Relaxed structures from a DFT study of the Σ37 (743)[-111] symmetric tilt grain boundary in diamond-cubic Si

They can include metastable forms and reference structures, such as a clean host or a free molecule. Learned potentials proposed many of the starting structures, and made any amorphous part.

The cleaved cell (Si192), relaxed in r2SCAN:
192
Lattice="9.4297 0 0 -3.1432 13.5196 0 0 0 43.5929" pbc="T T F"
Si 3.26 13.229 6.557
Si -1.706 10.005 7.063
Si 6.24 2.05 7.214
Si 5.943 6.833 7.171
Si 1.145 4.038 7.555
Si 5.724 9.142 7.694
Si 8.194 0.578 7.981
Si 8.269 3.09 8.035
Si 1.088 0.285 8.099
Si -1.463 7.908 8.159
Si -0.937 11.805 8.406
Si 1.505 12.06 8.398
Si 0.9 7.857 8.554
Si 2.133 2.244 8.743
Si 4.553 2.168 8.96
Si 2.017 5.842 9.045
Si 4.515 6.064 9.084
Si 1.999 9.862 9.325
Si 4.376 9.726 9.519
Si 5.172 0.146 10.026
Si 7.51 0.079 10.14
Si 7.508 3.865 10.145
Si 5.171 4.054 10.186
Si 7.512 7.754 10.482
Si 5.131 7.756 10.594
Si -1.822 11.62 10.674
Si 5.228 11.537 10.782
Si 1.309 1.937 11.045
Si 8.371 1.947 11.226
Si -1.064 5.735 11.332
Si 1.3 5.784 11.348
Si 1.267 9.616 11.64
Si -1.087 9.597 11.662
Si -1.098 13.433 12.02
Si 1.243 13.451 12.194
Si 2.061 3.79 12.352
Si 4.409 3.818 12.405
Si 2.026 7.614 12.676
Si 4.372 7.601 12.789
Si 2.073 11.392 12.997
Si 4.437 11.384 13.007
Si 5.209 1.809 13.375
Si 7.572 1.768 13.41
Si 7.558 5.581 13.566
Si 5.194 5.608 13.72
Si -1.887 9.424 13.869
Si 5.187 9.407 14.034
Si 5.214 13.233 14.243
Si -1.868 13.254 14.231
Si 1.271 3.631 14.586
Si 8.347 3.625 14.601
Si -1.109 7.422 14.822
Si 1.246 7.441 14.932
Si -1.082 11.212 15.131
Si 1.278 11.187 15.22
Si 2.068 1.599 15.454
Si 4.426 1.633 15.592
Si 2.054 5.45 15.924
Si 4.415 5.449 15.957
Si 2.043 9.214 16.307
Si 4.396 9.226 16.26
Si 2.079 13.072 16.39
Si 4.431 13.058 16.43
Si 7.564 3.45 16.792
Si 5.214 3.458 16.923
Si 7.527 7.248 17.028
Si 5.17 7.25 17.3
Si -1.882 10.987 17.316
Si 5.193 11.076 17.456
Si 1.281 1.412 17.639
Si 8.344 1.404 17.63
Si -1.088 5.301 18.004
Si 1.274 5.276 18.192
Si -1.075 8.994 18.329
Si -1.069 12.861 18.401
Si 1.266 9.017 18.599
Si 1.265 12.863 18.561
Si 2.111 3.201 18.956
Si 4.433 3.322 19.174
Si 4.411 7.104 19.618
Si 2.037 7.007 19.707
Si 4.395 10.924 19.677
Si 5.103 1.177 19.839
Si 7.425 1.181 19.758
Si 2.053 10.958 19.751
Si 7.56 5.12 20.178
Si -1.813 8.776 20.536
Si -1.95 12.559 20.482
Si 5.213 5.123 20.639
Si 8.316 3.016 20.805
Si 5.261 9.032 20.765
Si 5.174 12.82 20.779
Si 1.191 2.724 21.023
Si -0.992 10.697 21.543
Si -1.133 6.786 21.668
Si 4.274 0.506 21.907
Si 1.958 0.677 21.877
Si 1.19 11.587 21.903
Si 1.176 6.574 22.044
Si 1.092 4.245 22.755
Si 8.235 3.593 23.027
Si 5.139 9.468 23.128
Si 5 13.199 23.105
Si 5.025 5.471 23.183
Si 7.316 5.663 23.527
Si -2.153 10.486 23.517
Si -2.197 12.925 23.588
Si 5.052 1.574 23.886
Si 7.398 1.679 24.048
Si 1.916 7.526 24.216
Si 4.299 7.527 24.246
Si 4.164 11.342 24.209
Si 1.847 11.363 24.173
Si 4.308 3.698 24.644
Si 1.983 3.789 24.849
Si 1.114 9.489 25.339
Si 1.144 13.348 25.264
Si -1.209 9.69 25.504
Si -1.184 13.446 25.545
Si -1.212 5.821 25.714
Si 1.172 5.814 25.717
Si 8.205 1.876 26.217
Si 1.128 1.998 26.173
Si 5.064 11.544 26.417
Si 5.023 7.705 26.556
Si 7.381 7.805 26.664
Si -1.997 11.58 26.662
Si 5.086 3.907 26.907
Si 7.437 3.964 27.005
Si 5.093 0.042 27.437
Si 7.445 0.022 27.441
Si 1.907 9.718 27.592
Si 4.261 9.699 27.619
Si 4.277 5.905 27.885
Si 1.916 5.962 27.958
Si 4.304 2.107 28.262
Si 1.942 2.145 28.368
Si 1.14 11.714 28.642
Si -1.214 11.766 28.818
Si 1.112 7.944 28.922
Si -1.251 7.963 28.905
Si 8.203 4.124 29.233
Si 1.13 4.149 29.269
Si 8.233 0.236 29.634
Si 1.154 0.3 29.651
Si 5.037 9.905 29.855
Si -2.046 9.919 29.965
Si 5.058 6.097 30.121
Si 7.42 6.132 30.186
Si 5.07 2.279 30.487
Si 7.432 2.278 30.501
Si 1.945 11.929 30.846
Si 4.304 11.912 30.87
Si 1.899 8.121 31.149
Si 4.251 8.082 31.105
Si 4.271 4.291 31.417
Si 1.927 4.312 31.482
Si 4.276 0.437 31.747
Si 1.923 0.437 31.867
Si 1.085 10.123 32.087
Si -1.256 10.125 32.16
Si -1.212 6.312 32.418
Si 1.161 6.308 32.468
Si 8.25 2.457 32.71
Si 1.186 2.477 32.779
Si 5.053 12.055 33.119
Si -1.987 12.128 33.187
Si 5.037 8.212 33.32
Si 7.431 8.299 33.413
Si 5.051 4.453 33.625
Si 7.446 4.46 33.643
Si 5.077 0.633 33.943
Si 7.471 0.623 33.959
Si 4.11 10.141 34.277
Si 1.734 10.288 34.342
Si 4.486 6.441 34.77
Si 1.872 6.471 34.773
Si 4.488 2.647 35.049
Si 1.835 2.667 35.09
Si 0.569 8.406 35.19
Si 1.318 12.374 35.382
Si 0.511 4.627 35.488
Si -1.246 12.328 35.49
Si 0.554 0.776 35.823
Si -1.701 8.499 35.788
Si 7.637 4.704 36.027
Si 4.941 11.115 36.171
Si 7.672 0.872 36.35
Si 6.341 6.657 36.506
Si 6.354 2.824 36.772
Si -2.278 10.614 36.761
Si 3.269 12.474 37.036
